Relaxed structures: Mo3In on amorphous ZrO2

The learned potential PET-MAD made the oxide and the electrode by melting and quenching. DFT then relaxed the atoms toward forces of 0.1 eV/Å.

A periodic stack of oxide and electrode (In17Mo50O84Zr42), relaxed in r2SCAN:
193
Lattice="10.5 0 0 0 10.5 0 0 0 26.6876" pbc="T T T"
Zr 1.219 6.148 0.317
O 3.364 7.449 0.301
Zr 9.533 9.415 0.673
Zr 10.153 2.475 0.792
O 8.214 7.641 0.814
O 3.391 0.433 1
O 0.579 4.358 1.048
O 0.394 0.51 1.054
Zr 6.907 1.135 1.077
O 5.325 2.796 1.179
O 0.364 7.823 1.221
O 8.112 2.899 1.427
O 5.221 8.728 1.538
O 5.122 5.868 1.743
Zr 6.859 4.521 1.766
O 7.875 9.919 1.768
O 2.698 2.7 1.956
O 2.23 6.093 2.207
Zr 7 8.053 2.341
Zr 1.903 0.327 2.453
O 2.587 8.935 2.526
Zr 3.909 7.361 2.589
O 7.749 6.013 2.757
O 0.076 2.525 2.891
O 6.009 1.04 2.979
Zr 1.438 4.187 3.079
Zr 4.442 2.52 3.207
Zr 0.986 7.696 3.32
O 0.302 9.684 3.374
O 0.085 5.796 3.469
O 6.023 3.907 3.579
O 5.491 7.614 3.87
O 8.576 0.809 4.054
O 2.951 1.081 4.063
O 3.292 4.091 4.07
O 8.026 8.253 4.072
Zr 8.886 6.268 4.502
O 2.708 7.279 4.483
Zr 9.674 2.45 4.842
O 8.645 4.289 4.763
Zr 6.708 0.805 4.958
O 0.973 3.596 5.066
O 10.344 7.781 5.098
Zr 9.55 9.773 5.091
O 5.051 2.105 5.218
O 5.162 9.931 5.389
Zr 6.567 4.112 5.499
Zr 6.277 8.121 5.649
O 7.107 6.192 5.716
O 10.389 0.877 5.865
O 7.628 2.379 5.91
Zr 3.565 0.609 5.955
Zr 2.803 3.941 6.097
O 7.647 9.698 6.052
Zr 2.757 7.616 6.439
O 2.448 9.567 6.413
O 4.809 4.442 6.465
O 2.112 5.681 6.898
O 4.696 7.555 6.873
O 2.79 2.169 7.13
In 8.973 5.646 8.138
In 5.221 3.637 8.528
In 5.781 0.57 8.696
In 0.264 7.943 8.721
In 7.961 2.554 8.796
Mo 1.757 5.14 8.826
Mo 2.477 2.964 9.122
In 4.98 6.983 9.092
In 2.271 9.8 9.702
Mo 10.302 3.717 9.85
Mo 7.011 5.144 10.204
Mo 7.53 7.6 10.392
Mo 2.526 6.932 10.716
Mo 4.013 4.664 10.811
Mo 10.148 5.929 10.763
Mo 7.754 0.548 10.91
Mo 4.945 9.541 10.851
Mo 3.182 1.431 11.321
In 0.294 1.476 11.334
In 9.868 9.011 11.32
Mo 5.684 2.018 11.471
Mo 8.053 3.226 11.705
Mo 1.798 4.251 11.828
Mo 5.503 7.216 11.851
Mo 3.045 8.878 12.4
Mo 8.378 6.432 12.54
Mo 6.727 9.595 12.608
Mo 6.019 4.673 12.684
Mo 0.852 6.854 12.805
Mo 10.127 3.982 13.013
Mo 3.867 3.339 13.215
Mo 4.119 0.484 13.485
Mo 3.623 6.121 13.458
Mo 1.056 10.108 13.502
In 8.906 1.191 13.671
Mo 1.512 2.087 14.027
Mo 6.088 2.097 14.121
Mo 9.217 8.644 14.104
Mo 7.833 4.034 14.45
Mo 6.866 6.875 14.512
In 4.588 8.562 14.71
Mo 1.932 4.654 14.838
Mo 9.802 5.937 14.875
Mo 1.603 7.741 14.964
Mo 7.252 9.771 15.223
Mo 4.96 5.012 15.431
Mo 3.84 2.396 15.679
Mo 9.939 3.144 15.694
Mo 10.382 0.008 15.866
Mo 2.484 10.28 15.939
Mo 7.628 1.764 16.313
Mo 9.083 7.803 16.396
Mo 3.285 6.778 16.5
Mo 5.372 0.261 16.617
Mo 1.419 2.252 16.837
Mo 6.257 7.796 16.799
Mo 0.732 5.534 16.855
In 7.779 5.368 17.044
Mo 5.9 3.236 17.326
In 3.183 4.323 17.729
In 0.983 8.29 17.793
In 8.056 9.717 18.067
Mo 3.719 1.493 18.23
In 9.581 1.822 18.303
In 3.881 8.958 18.381
Mo 1.505 0.395 18.548
Mo 6.718 1.436 18.922
O 6.6 3.438 19.532
O 4.604 5.336 20
O 8.465 5.368 20.172
O 5.392 0.383 20.288
Zr 6.557 6.32 20.303
O 3.396 2.102 20.38
O 1.061 7.268 20.392
O 7.079 8.171 20.494
O 1.907 4.796 20.562
Zr 10.474 5.544 20.613
O 1.393 0.53 20.666
Zr 4.918 3.433 20.781
Zr 3.14 6.581 20.835
O 7.73 1.454 20.865
O 10.267 3.405 20.939
Zr 0.581 9.182 20.978
Zr 8.192 3.369 21.064
Zr 3.559 0.09 21.222
Zr 7.006 10.081 21.266
Zr 1.754 2.892 21.548
O 9.137 9.611 21.47
O 5.038 7.124 21.678
O 6.537 4.701 21.808
O 2.617 8.833 21.839
O 3.522 3.874 22.264
O 5.727 2.416 22.548
O 10.155 5.841 22.488
O 5.259 9.934 22.689
O 2.613 1.212 22.803
O 2.759 6.339 22.776
O 0.334 8.533 22.982
O 8.539 3.277 23.127
O 7.547 0.324 23.512
O 1.214 3.651 23.481
Zr 5.46 7.837 23.496
Zr 9.073 9.363 23.541
O 7.494 8.023 23.592
Zr 6.325 4.127 23.827
Zr 2.024 7.953 23.887
O 10.213 0.629 23.973
Zr 5.429 1.144 24.131
Zr 2.957 4.642 24.067
Zr 9.875 4.806 24.178
O 7.865 5.419 24.238
O 4.958 5.68 24.233
O 3.892 8.537 24.509
Zr 1.689 0.822 24.589
Zr 8.648 1.802 24.606
O 4.378 3.09 24.735
O 6.773 2.469 25.046
O 1.682 6.212 24.962
O 3.725 0.708 25.231
O 1.658 9.469 25.268
O 9.196 8.776 25.491
O 9.708 3.237 25.561
Zr 7.94 6.987 25.616
O 5.913 7.673 25.683
O 9.828 6.049 25.8
O 1.616 2.188 26.06
O 5.908 0.185 26.245
O 3.214 4.665 26.314
Zr 4.788 6.051 26.427
O 8.725 0.933 26.532
Zr 4.198 9.421 26.523
O 6.74 5.272 26.55
Zr 3.537 2.448 26.68

A periodic stack of oxide and electrode (In17Mo50O84Zr42), relaxed in r2SCAN:
193
Lattice="10.5 0 0 0 10.5 0 0 0 27.748" pbc="T T T"
O 7.79 9.837 0.236
Zr 1.604 3.291 0.323
O 2.226 1.359 0.819
Zr 8.811 3.281 0.778
O 4.918 1.573 1.035
O 0.025 4.736 1.119
O 2.596 6.939 1.32
O 10.396 2.256 1.43
O 7.864 4.972 1.498
O 10.299 7.318 1.479
Zr 8.763 8.772 1.614
O 7.477 2.004 1.698
Zr 1.921 8.929 1.694
O 5.367 5.542 1.757
O 2.957 3.795 1.864
O 0.156 9.853 1.853
Zr 3.53 1.827 2.445
O 3.371 10.167 2.427
Zr 3.527 5.712 2.64
O 7.624 7.621 2.834
Zr 10.35 5.897 2.931
O 8.444 10.27 2.999
Zr 10.236 0.963 3.099
Zr 6.856 5.357 3.201
O 1.666 1.688 3.512
O 5.871 10.113 3.64
O 6.157 3.538 3.716
O 1.586 5.353 3.736
O 4.51 7.223 3.726
O 2.134 8.303 3.654
Zr 7.06 1.367 3.825
O 8.907 2.234 4.025
O 8.888 5.074 4.041
Zr 4.028 9.29 4.199
O 4.129 1.619 4.401
O 10.151 7.401 4.351
O 3.955 4.838 4.573
Zr 7.116 8.705 4.603
O 6.869 6.4 5.003
O 0.141 0.365 5.12
Zr 2.025 1.378 5.429
O 7.811 10.474 5.381
Zr 1.317 7.937 5.542
Zr 5.06 3.288 5.58
O 2.728 9.949 5.601
O 0.568 3.16 5.698
Zr 1.919 4.694 5.682
O 5.365 8.523 5.714
O 6.854 2.311 5.757
Zr 8.949 6.254 5.827
Zr 4.845 6.5 5.753
Zr 8.984 2.788 6.069
O 2.868 6.725 6.16
O 8.342 8.142 6.242
O 3.051 3.002 6.322
O 0.459 5.984 6.277
Zr 9.324 10.024 6.672
O 5.336 4.852 6.756
O 8.607 4.576 6.918
O 0.442 8.874 6.999
O 9.292 1.408 7.382
In 8.722 4.961 9.295
In 8.143 9.207 9.524
In 0.147 7.54 9.666
In 1.539 10.492 10.218
In 0.001 2.814 10.303
In 1.936 5.276 10.534
In 6.452 6.684 10.748
In 5.918 0.202 10.845
In 3.098 8 11.17
Mo 8.863 0.571 11.859
In 3.515 2.773 11.994
In 9.325 6.056 12.185
In 6.331 3.905 12.278
Mo 0.219 8.843 12.321
Mo 8.069 8.722 12.363
Mo 4.091 5.664 12.58
Mo 3.464 10.401 12.63
Mo 0.816 1.21 12.668
Mo 5.423 8.642 12.808
Mo 9.038 3.025 12.881
Mo 0.964 4.012 12.876
Mo 1.425 6.8 13.234
Mo 6.899 0.986 13.409
Mo 6.892 6.592 13.748
Mo 9.512 0.06 14.405
Mo 3.813 7.481 14.363
Mo 2.523 1.881 14.519
Mo 1.8 9.489 14.505
Mo 5.041 2.457 14.642
Mo 2.618 4.675 14.586
Mo 9.575 7.768 14.613
Mo 7.698 3.527 14.789
Mo 9.986 5.112 14.815
Mo 7.112 8.948 14.985
Mo 4.701 10.282 15.053
Mo 10.457 2.414 15.172
Mo 5.386 5.091 15.166
Mo 1.347 6.93 15.87
Mo 7.405 1.012 15.953
Mo 7.797 5.991 16.318
Mo 5.653 7.47 16.431
Mo 2.179 0.884 16.717
Mo 0.416 9.196 16.651
Mo 3.781 3.41 16.828
Mo 3.434 6.08 16.895
Mo 3.2 8.882 16.932
Mo 1.197 4.394 17.021
Mo 6.61 3.385 17.126
Mo 4.971 1.145 17.228
Mo 8.415 9.075 17.179
Mo 10.139 1.098 17.269
Mo 9.124 3.623 17.32
Mo 9.757 6.555 17.629
Mo 5.969 9.469 17.897
Mo 5.586 5.407 18.244
Mo 1.589 7.203 18.745
In 7.597 1.113 18.802
In 1.83 2.403 19.01
Mo 4.019 7.537 19.065
Mo 7.331 7.463 19.071
Mo 5.029 2.965 19.293
Mo 0.258 4.82 19.318
Mo 7.897 4.971 19.313
In 0.892 9.988 19.326
Mo 3.279 4.702 19.397
In 3.712 0.194 19.518
O 5.589 8.675 19.847
In 9.658 2.33 20.208
O 0.648 6.494 20.508
O 7.743 8.137 20.899
O 5.457 2.818 21.247
Zr 9.754 8.085 21.158
O 7.881 4.39 21.311
O 3.263 4.6 21.49
Zr 2.49 6.502 21.682
Zr 5.836 8.541 21.904
Zr 3.572 2.734 22.143
Zr 2.214 9.872 22.187
Zr 9.931 4.657 22.297
O 9.537 9.74 22.284
O 1.987 1.412 22.51
O 9.352 6.608 22.511
O 4.219 7.181 22.534
O 1.264 8.083 22.493
Zr 6.751 3.431 22.735
O 4.134 9.845 22.707
O 6.665 10.118 22.88
O 1.276 5.442 22.997
O 6.671 7.182 23.164
O 4.997 2.107 23.604
O 0.122 3.339 23.746
O 7.795 2.041 23.834
O 5.568 4.623 23.84
O 8.357 4.546 23.874
Zr 8.528 10.437 23.856
O 2.762 3.282 24.127
O 1.277 10.001 24.111
Zr 8.279 6.601 24.269
Zr 5.232 0.139 24.392
Zr 4.916 6.628 24.385
Zr 1.389 1.558 24.486
Zr 0.686 8.17 24.727
O 9.059 8.486 24.685
O 9.912 1.088 24.897
Zr 1.617 4.835 24.937
O 2.513 7.272 24.934
O 5.081 8.614 25.015
O 10.285 6.122 25.148
Zr 9.091 3.042 25.215
O 3.165 0.676 25.277
Zr 4.594 3.338 25.422
O 7.086 10.213 25.424
O 3.713 5.305 25.5
O 6.74 6.58 25.633
O 5.392 1.508 26.124
O 0.638 3.138 26.137
Zr 6.575 8.606 26.621
O 0.686 7.945 26.748
O 3.184 2.903 26.831
O 5.973 4.06 26.767
O 8.793 4.653 26.795
O 8.251 2.137 26.918
O 1.624 5.448 27.01
Zr 2.961 7.157 26.966
Zr 3.647 0.635 27.253
O 4.998 7.091 27.304
Zr 10.116 6.24 27.351
O 5.326 9.896 27.49
O 2.803 9.172 27.584
Zr 6.689 1.048 27.742
Zr 6.544 5.651 27.65
O 8.091 7.3 27.67

A periodic stack of oxide and electrode (In17Mo50O84Zr42), relaxed in r2SCAN:
193
Lattice="10.5 0 0 0 10.5 0 0 0 26.8779" pbc="T T T"
O 3.011 2.131 0.091
Zr 4.055 4.025 0.116
Zr 7.601 9.382 0.167
Zr 7.583 2.066 0.29
O 5.831 5.194 0.333
O 9.459 3.292 0.356
O 1.787 8.102 0.53
O 0.939 0.753 0.844
O 8.714 0.555 1.023
O 2.975 5.528 1.006
O 6.174 0.228 1.117
O 9.768 8.834 1.052
O 3.453 10.286 1.27
O 8.222 5.759 1.585
Zr 6.157 6.722 1.63
O 1.322 3.283 1.763
O 4.731 8.116 1.787
O 7.348 3.034 2.037
O 0.308 5.782 1.971
Zr 2.648 1.629 2.136
O 7.338 8.456 2.12
O 4.07 3.433 2.264
Zr 2.609 8.64 2.287
Zr 9.448 7.31 2.369
Zr 10.127 0.152 2.492
Zr 9.642 3.905 2.467
Zr 2.314 4.807 2.911
Zr 5.612 9.716 2.963
O 1.767 0.014 3.116
O 0.525 8.457 3.242
O 4.388 0.997 3.288
O 9.998 2.008 3.312
Zr 5.83 2.521 3.268
O 2.649 6.827 3.308
O 6.005 6.15 3.508
O 6.82 0.785 3.848
O 8.58 4.672 3.971
O 3.897 9.087 4.026
O 0.599 4.344 4.178
O 9.223 10.017 4.211
O 2.408 2.295 4.253
O 8.95 7.239 4.458
O 6.494 8.874 4.774
O 3.243 4.945 4.872
Zr 2.912 0.243 4.955
O 5.832 3.382 5
Zr 6.74 6.89 5.145
Zr 3.05 6.985 5.258
Zr 0.095 8.755 5.294
Zr 0.62 2.518 5.422
Zr 9.746 5.438 5.403
Zr 7.696 10.34 5.486
O 0.861 0.488 5.623
O 0.846 6.767 5.671
O 2.157 8.891 5.752
Zr 3.828 3.326 6.129
O 4.915 6.92 6.105
O 4.063 1.286 6.208
O 9.462 3.583 6.297
O 7.783 5.696 6.508
O 7.381 1.473 6.584
Zr 7.286 3.545 6.602
O 9.022 9.109 6.63
O 1.93 3.237 6.706
O 5.259 3.856 7.48
In 2.349 8.782 7.982
Mo 5.208 7.467 8.174
In 4.787 10.459 8.175
In 0.244 0.71 8.309
Mo 7.62 6.478 8.592
Mo 8.95 8.602 8.625
Mo 7.37 1.389 8.728
Mo 6.34 3.701 9.23
Mo 9.298 2.851 9.439
Mo 6.503 8.878 9.805
In 10.367 6.502 9.931
Mo 3.685 7.737 10.136
Mo 0.783 9.163 10.141
Mo 3.148 10.422 10.546
Mo 8.581 10.443 10.461
In 2.931 5.027 10.572
Mo 5.629 1.059 10.743
Mo 5.76 6.198 10.667
Mo 8.04 5.076 10.899
Mo 0.364 1.236 11.093
Mo 0.156 3.974 11.336
Mo 2.673 2.35 11.45
Mo 7.958 2.456 11.451
Mo 5.324 3.574 11.575
Mo 4.823 8.884 12.133
Mo 1.986 7.423 12.219
Mo 9.917 8.993 12.329
Mo 7.262 7.54 12.455
Mo 7.066 10.261 12.633
Mo 9.563 6.284 12.841
Mo 1.808 10.188 12.784
Mo 4.36 6.311 12.917
Mo 4.184 1.011 13.182
Mo 9.409 0.96 13.305
Mo 1.627 5.031 13.275
Mo 6.847 5.026 13.34
Mo 9.322 3.697 13.512
Mo 1.364 2.296 13.721
Mo 4.018 3.702 13.739
In 6.585 2.316 13.982
Mo 0.647 7.634 14.386
Mo 3.305 8.791 14.413
Mo 8.493 8.893 14.581
Mo 5.798 10.127 14.829
Mo 5.726 7.516 14.944
Mo 8.176 6.403 15.107
Mo 0.472 10.224 15.081
Mo 2.873 6.222 15.219
Mo 2.868 0.845 15.45
Mo 5.365 5.044 15.611
Mo 8.2 0.731 15.662
Mo 2.611 3.7 15.833
In 0.127 5.159 15.864
Mo 0.158 2.167 15.987
Mo 4.869 2.207 16.32
In 7.991 3.653 16.254
In 1.732 8.476 16.939
In 7.415 8.766 17.177
In 4.543 9.94 17.346
In 4.338 7.072 17.596
In 10.057 10.229 17.886
Mo 2.298 5.095 17.991
In 7.19 5.951 17.97
In 2.494 2.025 18.132
Mo 4.466 4.213 18.202
In 6.863 1.545 18.283
In 10.165 2.49 18.858
O 1.45 5.642 19.863
O 4.786 0.829 20.252
O 4.911 4.317 20.294
O 4.313 7.409 20.294
O 2.287 9.621 20.307
O 7.063 2.764 20.361
O 9.935 8.129 20.647
Zr 4.26 9.421 20.602
Zr 3.375 5.804 20.72
Zr 7.238 4.674 20.82
Zr 0.534 9.953 21.069
O 9.241 4.777 21.166
Zr 5.24 2.36 21.344
Zr 0.205 6.353 21.344
O 6.17 9.194 21.59
Zr 8.028 8.418 21.765
O 1.059 1.409 21.88
Zr 10.341 3.033 21.895
O 6.81 6.476 21.862
O 1.947 7.117 22.094
O 9.088 10.164 22.116
O 1.07 4.513 22.541
O 3.616 2.54 22.644
O 3.919 5.318 22.629
O 3.769 9.784 22.652
O 6.256 1.212 22.844
O 6.266 3.939 22.763
O 9.382 7.083 22.863
O 1.22 9.65 22.995
O 9.12 2.352 23.242
Zr 2.486 0.871 23.446
Zr 5.729 5.967 23.46
O 7.546 8.813 23.73
Zr 5.633 9.723 23.68
O 4.698 7.744 23.815
Zr 2.536 8.117 23.772
Zr 2.652 4.26 23.905
Zr 8.909 0.525 23.992
Zr 5.971 2.567 24.415
O 1.781 2.436 24.496
O 4.493 0.954 24.588
O 7.422 5.972 24.617
O 2.568 6.28 24.804
Zr 9.004 7.443 24.763
O 4.537 4.107 24.939
O 0.674 7.88 25.075
O 2.491 9.928 25.236
O 7.386 0.915 25.286
O 10.474 0.94 25.317
O 9.16 9.378 25.517
O 7.449 3.459 25.572
O 5.744 9.425 25.8
O 1.864 4.284 26.006
O 9.844 5.904 25.975
Zr 0.646 9.625 26.25
Zr 0.892 2.485 26.463
Zr 7.959 5.178 26.461
Zr 1.369 6.269 26.478
Zr 4.54 0.385 26.569
O 7.591 7.418 26.604
O 5.503 2.301 26.675

A periodic stack of oxide and electrode (In17Mo50O84Zr42), relaxed in r2SCAN:
193
Lattice="10.5 0 0 0 10.5 0 0 0 26.2957" pbc="T T T"
Zr 3.593 9.62 0.037
O 6.11 3.951 0.079
Zr 7.25 8.829 0.129
O 8.158 0.135 0.196
O 8.687 3.257 0.248
Zr 7.741 5.431 0.16
Zr 6.928 2.014 0.381
Zr 4.234 6.01 0.455
O 2.249 6.17 0.647
O 10.474 1.434 1.013
O 8.33 7.406 1.177
O 2.672 0.297 1.304
O 0.641 3.907 1.284
O 3.927 8.015 1.254
O 0.092 9.212 1.363
O 3.53 4.27 1.748
O 5.388 1.595 1.831
O 0.24 6.618 1.918
O 6.182 9.248 1.944
O 8.123 4.802 2.125
O 5.575 6.201 2.09
O 7.828 1.888 2.276
Zr 9.454 3.147 2.302
Zr 1.072 0.363 2.465
Zr 1.708 5.252 2.509
Zr 4.038 2.673 2.93
Zr 9.607 8.001 2.925
Zr 4.845 8.021 3.074
Zr 6.697 0.388 3.176
O 8.503 9.775 3.327
Zr 6.825 5.433 3.521
O 2.359 1.659 3.588
O 10.284 1.689 3.61
O 2.985 6.679 3.619
O 0.05 4.288 3.758
O 5.389 3.94 3.937
O 0.541 9.487 4.006
O 8.129 6.976 4.085
O 3.476 9.184 4.093
O 2.643 4.106 4.284
O 5.118 1.387 4.518
O 0.243 6.964 4.529
O 6.007 9.325 4.456
O 5.528 6.709 4.724
O 7.684 1.305 4.941
O 7.869 4.225 4.891
Zr 9.403 0.232 4.989
Zr 1.067 2.751 4.995
Zr 1.973 8.079 5.047
Zr 3.899 5.401 5.271
Zr 9.52 5.521 5.471
Zr 6.435 2.843 5.55
Zr 4.5 10.184 5.743
Zr 7.079 8.068 5.861
O 0.258 1.178 6.104
O 0.116 4.025 6.303
O 2.82 6.692 6.255
O 8.642 9.325 6.281
O 2.674 9.642 6.449
O 5.184 4.325 6.481
O 8.037 6.484 6.618
O 5.554 8.892 6.878
In 0.175 7.22 7.779
In 2.712 2.914 7.881
Mo 9.857 10.195 7.933
In 5.707 1.135 8.322
Mo 6 4.187 8.34
Mo 10.4 4.289 8.295
Mo 2.26 10.446 8.304
Mo 7.745 5.643 8.503
Mo 8.238 2.809 8.759
Mo 0.35 1.62 9.238
In 6.03 8.263 9.183
In 3.622 6.343 9.443
Mo 8.326 0.086 9.918
Mo 0.394 9.061 9.864
Mo 3.219 9.111 10.103
Mo 3.498 1.476 10.26
In 0.515 6.179 10.432
Mo 1.381 3.494 10.476
Mo 4.458 3.751 10.542
Mo 8.743 4.228 10.67
In 8.456 7.527 10.72
Mo 6.612 2.406 10.769
Mo 6.46 5.387 10.959
Mo 5.788 10.431 11.219
Mo 1.312 0.53 11.354
Mo 9.382 1.808 11.46
In 4.973 7.769 12.141
Mo 1.98 8.098 12.122
Mo 9.809 9.647 12.194
In 2.664 5.225 12.316
Mo 3.581 10.416 12.547
Mo 4.804 2.379 12.856
Mo 7.488 0.625 13.034
Mo 2.126 2.405 12.955
In 10.343 4.268 12.969
Mo 7.805 5.88 13.192
Mo 7.595 3.3 13.349
Mo 10.374 7.303 13.378
Mo 7.585 8.449 13.372
Mo 5.355 5.033 13.546
Mo 10.337 1.543 13.964
Mo 1.46 9.788 14.08
Mo 5.396 10.194 14.145
Mo 3.13 7.122 14.297
Mo 3.433 4.133 14.81
Mo 5.784 7.425 14.877
Mo 9.459 9.528 14.872
Mo 6.133 2.305 15.139
Mo 0.97 5.724 15.135
In 3.326 1.306 15.339
Mo 8.948 4.027 15.505
Mo 8.716 6.95 15.65
Mo 1.015 3.219 15.769
Mo 6.54 5.116 15.843
Mo 8.515 1.47 15.869
Mo 7.133 9.762 15.996
Mo 1.099 8.08 16.056
In 3.795 9.082 16.301
In 0.575 0.457 16.816
In 3.124 6.08 17.14
Mo 9.101 8.694 17.318
In 4.197 3.392 17.481
In 6.322 7.585 17.602
Mo 0.07 5.637 17.738
In 7.179 2.898 17.771
Mo 10.155 3.223 17.93
Mo 8.252 5.525 17.939
O 5.428 7.025 19.517
O 0.56 2.64 19.686
O 0.452 9.669 19.721
O 0.459 6.353 19.809
O 3.027 1.004 20.025
O 6.917 1.976 20.01
O 7.783 5.729 19.992
O 3.05 8.13 20.163
O 5.947 9.536 20.313
Zr 7.614 0.151 20.367
O 5.044 4.273 20.534
Zr 7.056 3.91 20.621
Zr 0.392 4.46 20.63
Zr 4.001 6.213 20.599
Zr 0.916 0.891 20.696
Zr 7.052 7.404 20.744
Zr 1.039 8.126 20.713
O 2.484 4.597 20.911
Zr 3.998 9.891 20.934
Zr 3.642 2.785 21.003
O 8.494 8.853 21.028
O 9.424 1.041 21.307
O 8.978 3.954 21.627
O 2.08 9.806 21.903
O 5.613 6.497 22.01
O 1.793 2.198 22.106
O 4.407 1.151 22.213
O 7.198 0.269 22.424
O 2.967 6.887 22.39
O 6.701 3.169 22.512
O 0.507 5.246 22.581
O 8.178 6.929 22.672
O 0.26 8.317 22.654
O 4.68 9.021 22.761
Zr 8.469 1.958 22.972
O 3.828 3.638 22.961
Zr 8.828 8.971 23.145
Zr 2.362 5.194 23.433
Zr 9.11 5.279 23.426
Zr 2.314 8.544 23.642
Zr 5.541 0.248 23.838
Zr 2.713 1.891 23.948
Zr 5.477 7.308 23.911
O 9.38 0.283 23.953
O 9.581 3.246 24.059
Zr 5.624 3.699 24.209
O 6.889 8.863 24.213
O 7.3 5.016 24.386
O 3.282 10.412 24.378
O 1.527 6.704 24.531
O 7.021 1.819 24.595
O 4.413 5.433 24.669
O 1.913 3.708 24.807
O 4.569 2.048 24.851
O 1.027 1.319 25.015
O 3.877 7.906 24.979
O 9.352 8.484 25.222
O 9.629 5.684 25.476
O 1.456 9.045 25.52
Zr 0.223 3.054 25.765
Zr 10.195 10.361 25.845
O 6.245 6.925 25.9
O 5.495 10.185 25.867
Zr 0.461 7.227 26.225
